Relaxed structures from a DFT study of F on O's site in amorphous In-Ga-Zn oxide (In:Ga:Zn = 2:1:1)

They can include metastable forms and reference structures, such as a clean host or a free molecule. Learned potentials proposed many of the starting structures, and made any amorphous part.

A periodic cell (FGa18In36O98Zn18, charge +1), relaxed in r2SCAN:
171
Lattice="13.1901 0 0 0 13.1901 0 0 0 13.1901" pbc="T T T"
O 1.959 1.363 0.102
O 6.487 4.099 0.146
O 12.989 12.94 0.059
In 7.046 2.085 0.222
O 4.379 6.487 0.232
O 11.019 1.804 0.334
O 1.282 10.338 0.315
O 2.833 4.277 0.443
Ga 9.323 4.887 0.533
O 10.019 11.463 0.45
In 5.693 11.574 0.592
O 11.135 4.977 0.699
In 9.814 9.498 0.696
Zn 4.711 4.492 0.816
O 4.745 2.303 1.035
Zn 7.126 7.311 0.982
O 11.844 8.816 1.081
O 4.216 10.133 1.119
Ga 1.943 2.911 1.183
O 8.707 3.22 1.235
O 0.127 3.28 1.182
O 1.96 7.133 1.411
In 3.869 8.127 1.533
Zn 12.429 1.556 1.628
In 0.577 11.832 1.681
O 8.249 5.826 1.835
Zn 9.843 1.823 1.964
O 8.496 8.533 1.971
O 4.458 12.838 2.02
O 7.103 1.103 2.135
O 7.131 11.327 2.136
Ga 5.255 1.245 2.432
O 5.827 7.892 2.48
In 11.968 4.562 2.576
In 7.434 4.044 2.73
O 9.761 0.063 2.767
Zn 6.88 9.536 2.802
Ga 7.996 12.796 2.849
O 13.151 0.345 2.91
O 2.45 2.469 2.88
O 5.465 4.649 2.85
Ga 12.097 9.094 2.927
O 12.288 10.912 2.924
O 2.006 11.265 3.019
O 11.231 2.686 3.065
In 1.672 6.702 3.43
In 9.101 7.005 3.412
Ga 3.592 12.044 3.425
O 3.14 8.253 3.508
O 0.487 4.966 3.678
O 10.775 5.85 3.749
O 0.01 7.969 3.832
In 11.434 12.623 3.942
Zn 1.354 1.309 3.975
In 3.791 3.593 4.005
In 5.231 6.509 3.95
O 10.532 8.587 3.962
O 5.149 1.957 4.078
O 4.711 10.785 4.224
O 8.31 3.017 4.277
O 3.352 5.596 4.288
O 7.444 9.766 4.695
O 7.566 12.947 4.672
O 2.718 13.178 4.713
Zn 10.236 2.75 4.762
O 7.388 6.63 4.758
Ga 3.679 9.335 4.846
Zn 9.342 9.838 4.764
Zn 1.279 11.619 4.798
In 11.854 7.071 5.2
In 6.802 1.973 5.32
O 10.323 11.314 5.315
O 10.693 0.908 5.448
O 0.635 2.105 5.564
In 0.323 4.128 5.601
O 4.759 7.898 5.557
In 6.232 11.455 5.56
O 12.906 12.27 5.649
O 2.314 10.217 5.705
O 3.183 2.975 5.946
O 11.467 3.712 5.958
O 5.982 3.883 6.113
In 6.837 8.367 6.143
In 9.173 12.915 6.243
O 5.274 0.034 6.336
O 0.237 6.087 6.319
Zn 12.409 1.108 6.39
Zn 7.366 5.29 6.424
In 3.337 0.888 6.55
O 10.369 6.498 6.601
O 12.093 8.703 6.807
In 11.902 10.812 6.793
F 8.879 9.06 6.935
O 7.824 1.303 7.017
O 5.59 9.955 6.977
Ga 4.423 3.728 7.098
O 8.767 4.149 7.063
Ga 10.508 4.741 7.12
O 7.699 11.714 7.231
O 6.537 6.814 7.486
In 4.24 7.203 7.49
Zn 0.53 7.551 7.532
In 2.148 10.507 7.693
O 2.35 8.242 7.798
Zn 10.417 7.882 7.866
O 3.927 5.225 8.028
O 10.44 11.941 7.953
O 2.482 12.719 7.976
In 6.389 0.042 8.074
O 4.498 2.143 8.089
O 12.642 1.089 8.291
O 0.159 10.914 8.404
In 8.241 2.707 8.526
In 8.786 10.529 8.668
O 11.248 4.48 8.816
Zn 0.625 12.927 8.848
O 9.991 1.69 8.945
In 5.334 10.063 9.056
Zn 7.119 7.262 9.323
O 4.627 8.148 9.302
O 10.549 9.314 9.271
O 9.086 7.016 9.428
Ga 10.166 13.127 9.363
In 11.889 2.575 9.512
O 0.342 7.89 9.52
O 3.113 10.413 9.52
O 7.295 9.333 9.591
O 5.457 12.088 9.584
O 6.712 1.403 9.662
Zn 12.542 9.68 9.717
O 8.053 4.223 9.827
Ga 4.988 2.181 9.866
Zn 4.248 5.286 9.949
O 8.635 12.226 9.888
In 2.544 8.315 10.062
In 3.3 12.431 10.161
In 9.872 5.158 10.333
O 5.929 6.401 10.646
Ga 10.011 8.107 10.642
O 5.113 3.761 10.695
O 1.255 12.805 10.664
O 3.797 1.172 10.777
O 11.028 0.218 10.986
O 3.125 6.461 10.955
O 11.216 6.769 11.023
Ga 13.02 6.772 10.964
In 7.132 12.903 11.147
O 13.156 2.276 11.229
O 10.682 3.323 11.249
In 6.881 4.74 11.427
Zn 7.37 9.397 11.627
O 12.216 10.056 11.602
O 0.431 5.212 11.704
Ga 10.153 1.648 11.945
Ga 4.862 7.429 11.858
O 3.558 8.901 11.877
Ga 0.751 0.791 11.962
O 8.388 1.295 12.018
O 9.199 8.871 12.027
O 8.751 5.52 12.141
O 0.844 7.828 12.105
O 6.829 11.114 12.143
In 11.452 11.873 12.325
O 3.65 11.988 12.298
In 12.351 3.771 12.553
O 6.348 8.2 12.706
O 5.949 0.374 12.77
In 3.915 0.9 12.846
In 2.129 6.062 12.821
Ga 3.04 10.365 12.886
Ga 13.159 9.152 12.964

A periodic cell (FGa18In36O98Zn18, charge +1), relaxed in HSE06:
171
Lattice="13.1901 0 0 0 13.1901 0 0 0 13.1901" pbc="T T T"
O 1.978 1.383 0.082
O 6.469 4.072 0.083
O 13.023 12.916 0.05
In 7.043 2.082 0.216
O 4.377 6.504 0.234
O 1.292 10.334 0.337
O 10.994 1.731 0.353
O 2.834 4.286 0.432
Ga 9.304 4.872 0.528
O 10.039 11.427 0.467
In 5.697 11.573 0.602
O 11.118 4.95 0.693
In 9.827 9.473 0.686
Zn 4.718 4.488 0.803
O 4.749 2.288 1.034
Zn 7.114 7.313 0.984
O 11.844 8.822 1.095
O 4.232 10.114 1.091
Ga 1.945 2.921 1.169
O 8.678 3.219 1.244
O 0.125 3.284 1.168
O 1.982 7.119 1.417
In 3.864 8.128 1.547
Zn 12.413 1.589 1.66
In 0.578 11.836 1.692
O 8.248 5.814 1.841
Zn 9.822 1.807 1.965
O 8.505 8.518 1.959
O 4.48 12.831 2.041
O 7.121 1.083 2.115
O 7.128 11.321 2.137
Ga 5.282 1.238 2.424
O 5.817 7.89 2.485
In 11.947 4.581 2.567
O 9.762 0.049 2.796
In 7.447 4.044 2.755
O 5.489 4.646 2.848
Zn 6.903 9.527 2.804
O 13.145 0.348 2.916
O 2.443 2.494 2.871
Ga 12.093 9.097 2.938
O 12.305 10.911 2.938
Ga 7.999 12.781 2.852
O 11.209 2.712 3.05
O 2.014 11.304 3.022
In 1.667 6.707 3.42
In 9.098 7.007 3.402
Ga 3.598 12.066 3.445
O 3.119 8.269 3.509
O 0.455 4.996 3.67
O 10.772 5.872 3.741
O 0.002 7.965 3.836
In 5.237 6.502 3.939
Zn 1.362 1.327 3.982
In 3.8 3.585 3.991
O 10.524 8.588 3.961
In 11.442 12.614 3.95
O 5.184 1.973 4.059
O 3.364 5.59 4.24
O 4.701 10.8 4.25
O 8.298 3.007 4.289
O 2.728 0.006 4.731
O 7.383 6.631 4.744
O 7.45 9.757 4.698
O 7.567 12.928 4.673
Zn 10.237 2.736 4.761
Ga 3.67 9.342 4.844
Zn 9.352 9.836 4.794
Zn 1.289 11.626 4.808
In 11.849 7.079 5.202
In 6.798 1.978 5.342
O 10.335 11.316 5.33
O 10.699 0.898 5.452
O 0.608 2.154 5.539
O 4.747 7.894 5.546
In 0.274 4.155 5.581
In 6.24 11.454 5.56
O 2.322 10.227 5.722
O 12.906 12.266 5.656
O 3.212 2.95 5.917
O 11.442 3.728 5.957
O 5.984 3.867 6.141
In 6.822 8.362 6.124
In 9.176 12.91 6.227
O 0.22 6.093 6.321
O 5.306 0.037 6.359
Zn 12.42 1.124 6.391
Zn 7.351 5.287 6.441
In 3.374 0.879 6.564
O 10.392 6.498 6.614
O 12.087 8.724 6.812
In 11.905 10.828 6.81
F 8.871 9.054 6.941
O 7.842 1.296 7.014
O 5.612 9.954 6.964
Ga 4.405 3.727 7.092
O 8.759 4.156 7.087
Ga 10.497 4.744 7.134
O 7.72 11.704 7.217
O 6.531 6.828 7.47
In 4.228 7.208 7.47
Zn 0.524 7.561 7.539
In 2.137 10.519 7.7
O 2.347 8.247 7.795
Zn 10.416 7.891 7.866
O 3.915 5.239 7.999
O 10.436 11.934 7.971
O 2.495 12.719 7.969
In 6.437 0.01 8.084
O 4.449 2.155 8.09
O 12.667 1.124 8.29
O 0.16 10.921 8.409
In 8.256 2.695 8.525
In 8.783 10.527 8.67
O 11.23 4.457 8.828
Zn 0.649 12.956 8.843
O 9.994 1.68 8.968
In 5.338 10.061 9.03
Zn 7.103 7.278 9.315
O 4.629 8.152 9.265
O 10.534 9.31 9.285
O 9.071 6.999 9.439
Ga 10.141 13.117 9.376
In 11.883 2.568 9.523
O 0.363 7.903 9.546
O 3.127 10.417 9.5
O 6.705 1.396 9.638
O 7.291 9.347 9.591
O 5.461 12.072 9.569
Zn 12.538 9.688 9.734
Ga 4.986 2.176 9.845
O 8.073 4.184 9.845
Zn 4.225 5.296 9.932
O 8.586 12.241 9.854
In 2.567 8.315 10.036
In 3.316 12.424 10.163
In 9.868 5.144 10.342
O 5.117 3.77 10.631
O 5.913 6.407 10.642
Ga 9.996 8.088 10.639
O 1.286 12.833 10.653
O 3.834 1.152 10.779
O 10.992 0.188 11.002
O 3.11 6.471 10.951
O 11.218 6.76 10.993
Ga 13.022 6.779 10.977
O 13.136 2.262 11.239
In 7.125 12.908 11.157
O 10.69 3.314 11.272
In 6.87 4.743 11.392
Zn 7.374 9.414 11.635
O 12.229 10.081 11.622
O 0.433 5.214 11.705
Ga 4.86 7.434 11.865
O 3.549 8.905 11.851
Ga 0.764 0.791 11.965
O 8.378 1.295 12.017
Ga 10.148 1.639 11.955
O 9.204 8.861 12.027
O 8.741 5.501 12.137
O 0.81 7.81 12.152
O 6.835 11.131 12.159
O 3.643 11.986 12.298
In 11.457 11.883 12.358
In 12.363 3.778 12.545
O 6.355 8.194 12.691
O 5.948 0.37 12.778
In 3.922 0.896 12.841
In 2.131 6.07 12.82
Ga 3.041 10.361 12.88
Ga 13.16 9.165 12.977

A periodic cell (FGa18In36O98Zn18, charge -1), relaxed in r2SCAN:
171
Lattice="13.1901 0 0 0 13.1901 0 0 0 13.1901" pbc="T T T"
O 12.951 13.013 0.014
O 1.944 1.36 0.128
O 4.367 6.49 0.146
In 7.016 2.143 0.297
O 1.304 10.393 0.283
O 2.769 4.282 0.446
O 10.048 11.539 0.389
O 10.762 1.742 0.454
Ga 9.165 4.855 0.626
In 5.758 11.568 0.626
O 11.006 4.937 0.733
In 9.828 9.586 0.676
Zn 4.685 4.477 0.757
Zn 7.168 7.33 1.001
O 11.876 8.896 1.031
O 4.785 2.292 1.085
O 4.252 10.139 1.104
Ga 1.849 2.923 1.177
O 0.026 3.259 1.159
O 2.013 7.185 1.379
O 8.483 3.296 1.47
In 3.948 8.126 1.48
Zn 12.252 1.571 1.629
In 0.596 11.941 1.616
O 8.212 5.881 1.928
O 8.547 8.584 1.91
O 4.492 12.861 2.044
O 7.161 0.955 2.106
Zn 9.632 1.859 2.139
O 7.184 11.242 2.138
Ga 5.359 1.235 2.468
O 5.867 7.858 2.494
In 11.882 4.544 2.591
O 5.254 4.686 2.694
O 9.758 0.032 2.869
O 13.135 0.425 2.881
O 2.381 2.444 2.857
Ga 12.166 9.182 2.875
Zn 6.925 9.49 2.885
O 12.365 10.995 2.878
O 2.027 11.335 2.936
Ga 8.015 12.693 2.905
O 11.121 2.701 3.147
In 7.299 4.266 3.129
In 1.643 6.708 3.375
In 9.187 7.137 3.438
Ga 3.592 12.089 3.437
O 3.291 8.139 3.526
O 0.461 4.953 3.583
O 10.847 5.936 3.752
O 0.084 8.043 3.774
In 3.754 3.59 3.882
In 4.96 6.521 3.921
O 10.666 8.729 3.929
Zn 1.333 1.278 4.012
O 5.302 2.113 4.03
In 11.479 12.655 3.981
O 4.702 10.807 4.186
O 8.235 2.873 4.374
O 3.161 5.539 4.351
Zn 1.242 11.495 4.708
O 7.523 12.834 4.714
O 2.742 13.186 4.74
O 6.741 5.647 4.776
Ga 3.746 9.333 4.849
O 7.389 9.779 4.795
Zn 9.327 9.798 4.829
Zn 10.146 2.748 4.887
In 11.913 7.171 5.174
O 10.363 11.282 5.325
In 6.78 1.738 5.444
O 10.703 0.904 5.501
In 0.413 4.202 5.537
O 5.002 8.037 5.533
O 0.751 2.168 5.622
In 7.384 7.713 5.604
O 2.228 10.079 5.587
O 12.95 12.254 5.58
In 6.123 11.341 5.665
O 3.393 2.992 5.857
O 11.591 3.623 6.047
O 0.343 6.165 6.214
In 9.182 12.797 6.219
O 5.361 0.192 6.387
Zn 12.332 1.44 6.433
In 3.336 0.927 6.578
Zn 7.282 5.012 6.589
O 10.542 6.484 6.66
O 12.183 8.734 6.781
In 11.979 10.85 6.789
O 6.248 3.358 6.908
O 8.924 4.084 6.985
F 9.082 9.1 6.955
O 7.977 1.101 7.093
O 4.75 10.447 7.101
Ga 4.434 3.668 7.213
Ga 10.626 4.73 7.171
O 7.601 11.515 7.231
O 6.707 6.835 7.395
In 4.45 7.321 7.42
Zn 0.665 7.645 7.436
In 2.519 10.569 7.561
O 2.485 8.263 7.759
O 4.058 5.324 7.899
Zn 10.543 7.912 7.871
O 10.421 11.955 7.977
O 2.516 12.731 7.976
In 6.492 13.118 8.149
O 12.633 1.128 8.303
O 3.979 2.197 8.254
O 0.272 10.93 8.329
In 8.113 2.735 8.428
In 8.833 10.507 8.671
Zn 0.626 12.903 8.748
O 11.321 4.516 8.89
O 9.937 1.799 8.977
In 5.317 10.137 9.102
Ga 10.061 0.033 9.313
Zn 7.183 7.316 9.258
O 4.71 8.192 9.29
O 10.633 9.344 9.277
O 9.139 7.058 9.451
O 0.391 7.903 9.462
O 6.59 1.468 9.593
In 11.86 2.573 9.566
O 7.294 9.379 9.578
O 3.068 10.441 9.594
O 8.077 4.31 9.703
Zn 12.66 9.739 9.653
O 5.439 12.14 9.694
O 8.468 12.347 9.732
Zn 4.255 5.374 9.836
Ga 4.857 2.181 9.86
In 2.585 8.35 10
In 3.247 12.47 10.195
In 9.873 5.18 10.363
O 5.08 3.822 10.531
O 5.973 6.44 10.584
Ga 10.084 8.146 10.642
O 1.199 12.878 10.622
O 3.774 1.179 10.899
O 3.109 6.483 10.875
Ga 13.061 6.815 10.917
O 10.907 0.256 10.968
O 11.256 6.791 11.057
In 7.076 12.964 11.172
O 13.119 2.334 11.283
O 10.655 3.337 11.3
In 6.87 4.713 11.303
O 12.277 10.11 11.537
Zn 7.391 9.409 11.622
O 0.434 5.26 11.71
Ga 4.918 7.444 11.807
Ga 0.761 0.852 11.947
O 3.604 8.898 11.864
O 8.281 1.419 11.968
Ga 10.069 1.673 11.987
O 9.248 8.955 11.986
O 0.871 7.874 12.071
O 8.72 5.454 12.165
O 6.888 11.138 12.156
In 11.474 11.909 12.245
O 3.619 12.001 12.314
In 12.302 3.879 12.555
O 6.381 8.204 12.707
O 5.95 0.36 12.835
In 2.167 6.1 12.78
Ga 0 9.208 12.918
Ga 3.068 10.36 12.871
In 3.917 0.867 12.953
O 6.4 4.09 13.16

A periodic cell (FGa18In36O98Zn18, charge -1), relaxed in HSE06:
171
Lattice="13.1901 0 0 0 13.1901 0 0 0 13.1901" pbc="T T T"
O 1.959 1.387 0.103
O 4.354 6.516 0.135
In 7.004 2.128 0.29
O 1.32 10.384 0.292
O 2.761 4.296 0.422
O 10.743 1.661 0.477
O 10.172 11.482 0.518
Ga 9.144 4.843 0.635
Zn 4.677 4.468 0.749
O 10.988 4.918 0.73
In 9.836 9.544 0.668
In 5.779 11.576 0.676
Zn 7.16 7.323 1.01
O 11.881 8.891 1.04
O 4.285 10.113 1.05
O 4.784 2.26 1.09
O 0.02 3.273 1.146
Ga 1.846 2.939 1.164
O 2.029 7.182 1.379
O 8.451 3.287 1.466
In 3.949 8.13 1.49
In 0.623 11.962 1.597
Zn 12.235 1.615 1.674
O 8.207 5.86 1.949
O 8.556 8.559 1.9
O 7.185 0.93 2.092
Zn 9.611 1.843 2.135
O 4.53 12.835 2.094
O 7.209 11.232 2.164
Ga 5.384 1.218 2.471
O 5.86 7.851 2.498
In 11.861 4.572 2.582
O 5.25 4.682 2.68
O 9.778 0.023 2.921
O 13.119 0.412 2.877
O 2.351 2.485 2.852
Ga 12.158 9.143 2.869
Zn 6.953 9.473 2.898
O 2.066 11.382 2.899
Ga 8.036 12.685 2.926
O 12.534 10.932 2.988
O 11.099 2.735 3.128
In 7.277 4.25 3.139
In 1.646 6.711 3.358
In 9.174 7.132 3.45
O 3.296 8.14 3.521
Ga 3.583 12.132 3.511
O 0.422 4.998 3.574
O 10.852 5.97 3.744
O 0.097 8.048 3.796
In 3.759 3.57 3.873
In 4.95 6.502 3.905
O 10.659 8.732 3.922
Zn 1.349 1.252 4.024
O 5.37 2.159 3.999
In 11.506 12.65 4.017
O 4.696 10.822 4.213
O 3.155 5.527 4.305
O 8.23 2.885 4.388
Zn 1.003 11.084 4.49
O 2.845 0.132 4.719
O 7.532 12.84 4.727
O 6.707 5.627 4.775
Ga 3.769 9.329 4.845
O 7.386 9.771 4.812
Zn 10.145 2.738 4.874
Zn 9.332 9.795 4.859
In 11.914 7.173 5.183
O 10.353 11.294 5.343
O 10.728 0.904 5.517
In 6.784 1.749 5.463
In 0.388 4.232 5.509
O 4.996 8.012 5.522
O 12.98 12.128 5.531
O 0.722 2.223 5.582
In 7.361 7.695 5.581
O 2.228 10.04 5.562
In 6.139 11.35 5.662
O 3.433 2.989 5.846
O 11.573 3.638 6.057
O 0.324 6.164 6.226
In 9.191 12.811 6.222
O 5.398 0.201 6.406
Zn 12.308 1.568 6.462
In 3.38 0.93 6.579
Zn 7.269 5.007 6.592
O 10.558 6.484 6.671
O 12.178 8.748 6.779
In 11.967 10.863 6.813
O 6.247 3.352 6.924
O 8.912 4.098 7.022
F 9.087 9.11 6.963
O 7.995 1.108 7.099
O 4.744 10.459 7.067
Ga 4.436 3.671 7.214
Ga 10.613 4.737 7.193
O 7.606 11.522 7.234
O 6.707 6.842 7.377
In 4.441 7.311 7.4
Zn 0.663 7.652 7.443
In 2.509 10.607 7.513
O 2.489 8.264 7.743
O 4.055 5.33 7.886
Zn 10.546 7.928 7.864
O 10.405 11.964 7.996
O 2.53 12.74 7.954
In 6.52 13.117 8.158
O 12.653 1.186 8.305
O 3.971 2.205 8.251
O 0.257 10.954 8.335
In 8.124 2.732 8.444
In 8.824 10.513 8.675
Zn 0.64 12.939 8.725
O 11.291 4.503 8.914
O 9.935 1.787 9.013
In 5.307 10.146 9.052
Zn 7.156 7.338 9.247
O 4.727 8.201 9.24
Ga 10.036 0.023 9.343
O 10.616 9.344 9.281
O 9.109 7.047 9.475
O 0.406 7.925 9.482
O 3.074 10.453 9.536
O 6.593 1.462 9.587
In 11.845 2.576 9.589
O 7.279 9.404 9.575
O 8.086 4.274 9.745
Zn 12.66 9.759 9.668
O 5.449 12.127 9.682
O 8.446 12.339 9.743
Ga 4.864 2.183 9.845
Zn 4.222 5.38 9.835
In 2.613 8.36 9.952
In 3.252 12.467 10.182
In 9.856 5.177 10.387
O 5.082 3.831 10.486
O 5.946 6.449 10.582
Ga 10.066 8.14 10.634
O 1.227 12.927 10.59
O 3.816 1.161 10.891
O 3.074 6.5 10.857
Ga 13.059 6.831 10.923
O 10.873 0.228 10.999
O 11.25 6.795 11.034
In 7.055 12.951 11.184
O 13.098 2.334 11.292
O 10.649 3.332 11.337
In 6.848 4.73 11.292
Zn 7.385 9.432 11.626
O 12.283 10.139 11.555
O 0.426 5.27 11.708
Ga 4.918 7.465 11.811
O 3.609 8.916 11.809
Ga 0.774 0.863 11.935
O 8.272 1.391 11.986
Ga 10.057 1.668 12.009
O 9.259 8.99 11.971
O 0.839 7.86 12.111
O 8.698 5.449 12.18
O 6.913 11.155 12.209
In 11.47 11.918 12.283
O 3.578 12.011 12.296
In 12.31 3.894 12.55
O 6.401 8.189 12.691
O 5.938 0.343 12.845
In 2.164 6.116 12.771
In 3.917 0.86 12.94
Ga 0.003 9.225 12.924
Ga 3.08 10.359 12.851
O 6.367 4.05 13.114
O 12.995 12.987 13.178
